Relaxed structures from a DFT study of the aqueous cleavage of the Sn-O bond of Sn(OH)3-OGa(OH)2(H2O) (a cluster model of an oxide of In, Ga, Zn or Sn, such as IGZO or ITO) by water; 3 further explicit waters, hydrolysis

They can include metastable forms and fragments. Learned potentials proposed many of the starting structures.

The reactants' complex (1 Ga, 15 H, 11 O and 1 Sn atoms, singlet), relaxed in B3LYP-D4 in a continuum of water:
28
pbc="F F F"
O 2.849 -0.874 -0.415
Ga 2.166 0.696 -1.133
O 1.424 1.771 0.208
O 3.223 1.496 -2.389
O 0.59 -0.115 -1.888
Sn -1.064 -0.964 -0.81
O -0.76 -2.817 -1.554
O -2.019 0.503 2.516
O 0.511 -1.489 0.61
O -2.341 -0.37 -2.261
O -2.409 -1.388 0.669
O 0.805 0.313 2.525
O -1.106 1.078 0.042
H 3.527 -0.728 0.262
H 1.688 2.702 0.161
H -0.13 0.53 2.718
H 2.918 2.392 -2.597
H -1.379 -2.996 -2.279
H -2.819 0.877 2.913
H 1.449 -1.43 0.237
H -2.719 0.499 -2.055
H -2.299 -0.304 2.004
H -2.362 -2.327 0.907
H 1.084 0.965 1.842
H 0.289 0.29 -2.718
H 0.55 -0.878 1.411
H -1.481 1.086 0.962
H -0.183 1.479 0.112

The products' complex (1 Ga, 15 H, 11 O and 1 Sn atoms, singlet), relaxed in B3LYP-D4 in a continuum of water:
28
pbc="F F F"
O 2.396 1.314 0.668
Ga 1.524 0.305 1.948
O -0.144 1.033 2.321
O 2.64 -0.065 3.357
O 0.94 -1.365 1.15
Sn -1.935 -0.45 -1.07
O -3.672 0.474 -1.409
O 1.728 -1.709 -1.31
O -1.334 1.353 0.049
O -0.327 -0.208 -2.242
O -2.433 -2.112 -2.115
O 0.822 2.16 -1.278
O -1.622 -1.382 0.7
H 3.265 0.96 0.429
H -0.09 1.864 2.816
H 1.496 1.894 -0.586
H 2.216 -0.645 4.007
H -3.693 1.336 -0.961
H 0.974 -1.225 -1.743
H -0.937 1.207 0.98
H 0.119 0.652 -2.08
H 1.662 -2.624 -1.623
H -3.333 -2.405 -1.905
H 1.047 3.054 -1.572
H 1.312 -1.543 0.224
H -0.611 1.834 -0.445
H -0.068 -1.407 1.037
H -1.941 -2.299 0.654
